Relaxed point defects in GeMgLa2O6 (R-3)

Each is one defect in a periodic cell, named by the atoms that it adds and removes. Nearby atoms may have rearranged, and its site needn't be the most stable one. Unless it was free, the lattice is the bulk crystal's, which may come from another functional.

One O vacancy (Ge8La16Mg8O47), relaxed in r2SCAN:
79
Lattice="-5.5205 3.1873 8.8891 -5.5205 -3.1873 -8.8891 0 0 26.6673" pbc="T T T"
Ge -2.773 -1.6 -4.448
O -6.789 -2.09 -3.396
Mg -5.525 -3.173 -2.206
La -2.725 -1.563 -1.088
O -5.197 -1.515 -1.076
Ge -5.526 -0.007 0.004
O -6.642 -1.05 1.125
O -9.469 -0.544 1.054
O -4.019 -0.472 1.06
O -4.419 -2.165 3.322
La -5.517 0.006 3.336
O -7.945 0.045 3.402
O -2.521 0.012 3.433
Ge -2.762 1.586 4.44
O -5.803 -1.635 5.532
O -9.454 0.562 5.523
O -6.818 1.134 5.546
La -8.265 -1.574 5.571
La -2.782 -1.56 5.581
O -3.927 0.639 5.601
Mg -5.54 0.039 6.698
La -5.524 -3.155 7.781
O -7.135 -0.546 7.822
O -1.616 -0.532 7.824
La -2.836 1.614 7.826
O -4.26 -1.045 7.863
O -5.29 1.748 7.86
O -6.806 -2.077 9.971
O -8.63 -0.107 9.996
O -3.031 -0.122 10.029
La -5.524 0.038 10.016
O -6.718 2.114 10.048
Mg -8.313 1.567 11.134
Mg -2.744 1.576 11.146
O -5.203 -1.523 12.248
O -4.398 1.044 12.239
O -7.033 0.468 12.301
O -1.518 0.458 12.315
La -5.561 3.148 12.26
Ge -5.522 -0.012 13.335
Ge -0.004 0.001 13.344
O -6.647 -1.061 14.44
O -9.532 -0.462 14.37
O -4.011 -0.468 14.38
O -5.844 1.515 14.432
Mg -8.307 -1.577 15.537
Mg -2.74 -1.572 15.551
O -4.357 -2.129 16.617
La -5.522 0.013 16.604
O -8.009 0.109 16.65
O -2.436 0.087 16.691
O -4.253 2.078 16.71
Ge -8.281 1.588 17.78
Ge -2.77 1.585 17.786
Ge -5.554 -3.024 17.914
O -3.939 0.501 18.843
O -6.771 1.007 18.798
O -9.433 0.53 18.857
La -5.538 3.169 18.891
Mg -5.499 0.028 20.03
Mg -0.01 0.001 20.012
O -7.12 -0.676 21.009
O -4.265 -1.172 21.086
O -1.625 -0.576 21.122
La -8.292 1.56 21.104
La -2.76 1.584 21.118
O -5.236 1.643 21.16
O -8.513 -0.024 23.228
O -3.115 -0.054 23.256
La -11.011 -0.005 23.413
La -5.535 -0.01 23.38
O -6.63 2.166 23.366
O -7.034 0.466 25.625
O -1.579 0.543 25.624
O -4.409 1.053 25.556
O -5.819 1.519 27.753
La -8.262 1.564 27.79
La -2.788 1.582 27.759
O -4.246 2.081 30.045
